Relaxed crystal structures

ClO2 (P-1), relaxed in r2SCAN+D4:
{"group": "P-1", "cell": {"a": 4.348, "b": 4.355, "c": 5.192, "alpha": 100.36, "beta": 95.34, "gamma": 100.79}, "sites": [["Cl", "2i", 0.2168, 0.192, 0.245], ["O", "2i", 0.873, 0.0586, 0.226], ["O", "2i", 0.3024, 0.535, 0.2435]]}

AsBrCl4 (Pmmn), relaxed in r2SCAN+D4:
{"group": "Pmmn", "origin": 2, "cell": {"a": 7.111, "b": 7.665, "c": 6.447}, "sites": [["As", "2a", 0.25, 0.25, 0.3325], ["Br", "2a", 0.25, 0.25, 0.69], ["Cl", "4f", 0.5076, 0.25, 0.1556], ["Cl", "4e", 0.25, 0.5435, 0.3304]]}

As2Te6Cl4 (C2), relaxed in r2SCAN+D4:
{"group": "C2", "cell": {"a": 14.51, "b": 4.471, "c": 13.36, "beta": 103.38}, "sites": [["Te", "4c", 0.0071, -0.0063, 0.1047], ["Te", "4c", 0.8638, 0.3959, 0.1285], ["Te", "4c", 0.7201, 0, 0.1504], ["As", "4c", 0.7656, 0.1142, 0.3501], ["Cl", "4c", 0.6546, 0.8184, 0.3869], ["Cl", "4c", 0.892, 0.8316, 0.3996]]}

As2Te9Cl4 (C2), relaxed in r2SCAN+D4:
{"group": "C2", "cell": {"a": 14.355, "b": 4.488, "c": 18.085, "beta": 116.77}, "sites": [["Te", "2a", 0, 0.398, 0], ["Te", "4c", 0.8572, 1.007, 0.0189], ["Te", "4c", 0.9202, 1.0329, 0.1897], ["Te", "4c", 0.7741, 0.4349, 0.1993], ["Te", "4c", 0.6333, 0.0417, 0.2173], ["As", "4c", 0.7273, 0.1919, 0.376], ["Cl", "4c", 0.6293, 0.9055, 0.4132], ["Cl", "4c", 0.869, 0.9185, 0.4178]]}

As2Te12Cl4 (C2), relaxed in r2SCAN+D4:
{"group": "C2", "cell": {"a": 14.313, "b": 4.495, "c": 19.416, "beta": 93.36}, "sites": [["Te", "4c", 0.0237, 0.007, 0.0714], ["Te", "4c", 0.1799, 0.397, 0.0805], ["Te", "4c", 0.336, 0.0063, 0.0985], ["Te", "4c", 0.3795, 0.0416, 0.2415], ["Te", "4c", 0.5311, 0.4425, 0.2533], ["Te", "4c", 0.6836, 0.047, 0.2645], ["As", "4c", 0.6942, 0.1871, 0.3971], ["Cl", "4c", 0.8165, 0.9002, 0.4265], ["Cl", "4c", 0.5797, 0.9131, 0.4331]]}

As2Te11Cl4 (C2), relaxed in r2SCAN+D4:
{"group": "C2", "cell": {"a": 14.531, "b": 4.407, "c": 19.398, "beta": 110.73}, "sites": [["Te", "2a", 0, 0.398, 0], ["Te", "4c", 0.8524, -0.003, 0.013], ["Te", "4c", 0.8876, 0.0178, 0.1661], ["Te", "4c", 0.739, 0.4139, 0.1739], ["Te", "4c", 0.6001, 0.0014, 0.1927], ["Te", "4c", 0.6806, -0.0532, 0.3444], ["As", "4c", 0.5487, 0.3217, 0.3624], ["Cl", "4c", 0.435, -0.0067, 0.3711], ["Cl", "4c", 0.6252, 0.4002, 0.4806]]}

As2Te10Cl4 (P1), relaxed in r2SCAN+D4:
{"group": "P1", "cell": {"a": 7.53, "b": 4.458, "c": 18.119, "alpha": 91.55, "beta": 103.21, "gamma": 73.1}, "sites": [["Te", "1a", 0, 0.398, 0], ["Te", "1a", 0.6985, 0.1523, 0.0111], ["Te", "1a", 0.7118, 0.1733, 0.1675], ["Te", "1a", 0.4117, 0.7157, 0.1767], ["Te", "1a", 0.1264, 0.4499, 0.1965], ["Te", "1a", 0.2231, 0.3783, 0.3534], ["As", "1a", 0.9499, 0.8859, 0.3695], ["Cl", "1a", 0.7191, 0.6801, 0.3827], ["Cl", "1a", 0.0639, 0.9306, 0.4903], ["Te", "1a", 0.2999, 0.8547, 0.9838], ["Te", "1a", 0.2748, 0.8834, 0.8265], ["Te", "1a", 0.5688, 0.1412, 0.8134], ["Te", "1a", 0.8641, 0.6029, 0.7985], ["As", "1a", 0.8318, 0.7966, 0.6577], ["Cl", "1a", 1.0814, 0.4159, 0.6415], ["Cl", "1a", 0.5951, 0.6305, 0.5946]]}
